Relaxed surfaces of TeIn8Ga24O47 (P1)

Miller indices refer to the conventional cell with roughly a = 10.2 Å, b = 9.8 Å, c = 11.0 Å, alpha = 99.4°, beta = 74.1°, gamma = 68.4°. A slab's termination, or an adsorbate's site, needn't be the most stable one. Unless it was free, the lattice is the bulk crystal's, which may come from another functional.

A (11-1) slab (48 Ga, 16 In, 94 O and 2 Te atoms), relaxed in r2SCAN with the first 64 atoms held:
160
Lattice="11.1948 0 0 -1.006 13.4392 0 0 0 25.3617" pbc="T T F"
Ga 3.269 0.77 10.258
Ga 0.301 5.481 10.445
Ga 6.174 2.059 10.521
Ga 5.686 8.746 10.472
Ga -0.147 12.206 10.46
Ga 8.791 3.739 10.561
Ga 2.942 7.065 10.577
Ga 8.357 10.476 10.571
Ga 2.697 10.256 11.129
Ga 9.084 0.453 11.326
In 0.482 2.262 11.333
Ga 3.122 3.846 11.333
In 5.851 5.48 11.324
Ga 8.532 7.148 11.317
O 6.632 7.449 11.338
In -0.022 8.885 11.298
O 0.747 10.81 11.26
In 5.57 12.13 11.26
O 7.176 0.76 11.355
O 9.592 2.311 11.41
O 1.22 4.253 11.441
O 3.739 5.641 11.41
O 10.576 6.771 11.445
O 9.073 9.006 11.376
O 11.161 0.071 11.494
O 2.604 1.978 11.481
O 5.231 3.356 11.507
O 4.756 10.016 11.485
O 8.039 5.119 11.586
O 2.167 8.468 11.559
O 7.634 11.864 11.605
Te 3.057 12.614 11.968
O 9.119 0.257 13.397
O 8.603 6.977 13.393
O 0.719 2.029 13.537
O 3.227 3.631 13.456
O 6.033 5.351 13.502
O 0.18 8.717 13.496
O 7.529 3.087 13.595
O 10.006 4.616 13.607
Ga 8.09 4.942 13.613
O 1.724 6.486 13.622
In -0.387 6.578 13.598
O 4.174 7.917 13.636
O 7.041 9.792 13.584
O 9.514 11.317 13.646
O 5.648 12.021 13.604
In 5.412 3.242 13.699
In 4.914 9.908 13.692
O 2.739 10.187 13.66
Ga 7.61 11.646 13.721
In -0.951 13.311 13.71
Ga 2.257 8.322 13.786
O 4.597 1.325 13.861
Ga 2.695 1.69 13.886
O 1.112 13.267 14.002
Ga 8.307 1.625 14.38
Ga 2.511 5.049 14.449
Ga 7.829 8.366 14.403
Ga -0.231 3.328 14.49
Ga 5.139 6.644 14.53
Ga 10.443 9.98 14.521
Ga 1.99 11.683 14.542
Ga 4.611 13.332 14.514
O 6.977 1.072 7.324
O 2.69 1.503 7.291
O 5.524 3.286 7.288
O 1.089 4.434 7.32
O 8.016 4.847 7.328
O 3.553 5.946 7.349
O -0.348 6.619 7.341
O 2.167 8.189 7.26
O 5.023 9.977 7.331
O 0.585 11.135 7.298
O 7.524 11.57 7.312
O 3.05 12.68 7.295
O -0.853 13.358 7.266
In 4.839 1.255 7.397
O 9.402 2.596 7.362
O 6.439 7.78 7.428
O 8.88 9.31 7.374
In 10.141 4.602 7.503
In 4.296 7.954 7.517
In 9.642 11.326 7.498
Ga 1.093 13.043 7.521
Ga 7.464 2.972 7.641
Ga 1.615 6.322 7.605
Ga 6.961 9.69 7.664
Ga 1.364 9.643 8.124
Ga 10.399 1.248 8.205
Ga 1.886 2.973 8.158
Ga 4.528 4.588 8.208
Ga 7.235 6.29 8.234
Ga 9.86 7.952 8.216
Ga 4.04 11.338 8.159
Ga 6.765 13.047 8.181
O 0.527 2.168 9.142
O 0.008 8.86 9.118
O 5.361 12.246 9.106
O 5.849 5.477 9.167
O 2.763 10.369 9.165
O 9.132 0.339 9.265
O 3.219 3.724 9.252
O 8.606 7.036 9.281
O 1.019 13.168 9.398
O 4.818 1.343 9.488
O 7.424 3.026 9.545
O 1.586 6.401 9.509
O 10.146 4.56 9.617
O 4.279 7.915 9.629
O 6.927 9.798 9.572
O 9.664 11.333 9.605
O 6.982 0.794 15.339
O 9.679 2.366 15.443
O 1.118 4.226 15.384
O 6.497 7.537 15.362
O 0.588 10.859 15.408
O 3.885 5.704 15.474
O 9.161 9.083 15.463
O 3.387 12.392 15.51
O 8.05 5.084 15.68
O 7.526 11.755 15.729
O 2.652 1.812 15.826
O 5.427 3.29 15.842
O -0.451 6.632 15.787
O 2.164 8.393 15.77
O 4.921 9.934 15.853
O -0.996 13.311 15.858
Ga 1.406 0.733 16.74
Ga 4.086 2.476 16.83
Ga 6.78 4.177 16.755
Ga 9.308 5.979 16.753
Ga 0.887 7.474 16.795
Ga 3.521 9.169 16.805
Ga 6.213 10.894 16.774
Ga 8.864 12.48 16.814
Ga 9.661 2.24 17.376
Ga 3.859 5.815 17.377
Ga 9.125 9.21 17.371
Ga 3.303 12.499 17.396
In 6.93 0.784 17.458
O 7.678 2.745 17.545
In 1.257 4.104 17.53
In 6.438 7.603 17.483
In 0.626 10.824 17.513
O 4.808 0.968 17.648
O 0.43 2.076 17.563
O 5.812 5.537 17.623
O 1.95 6.168 17.586
O 1.374 12.842 17.611
O 9.056 0.464 17.711
O 3.346 3.93 17.742
O 8.536 7.406 17.653
O 4.333 7.716 17.658
O -0.102 8.823 17.653
O 7.192 9.604 17.673
O 2.752 10.613 17.708
O 9.68 11.044 17.676
O 5.24 12.214 17.667
Te 10.025 4.527 18.818
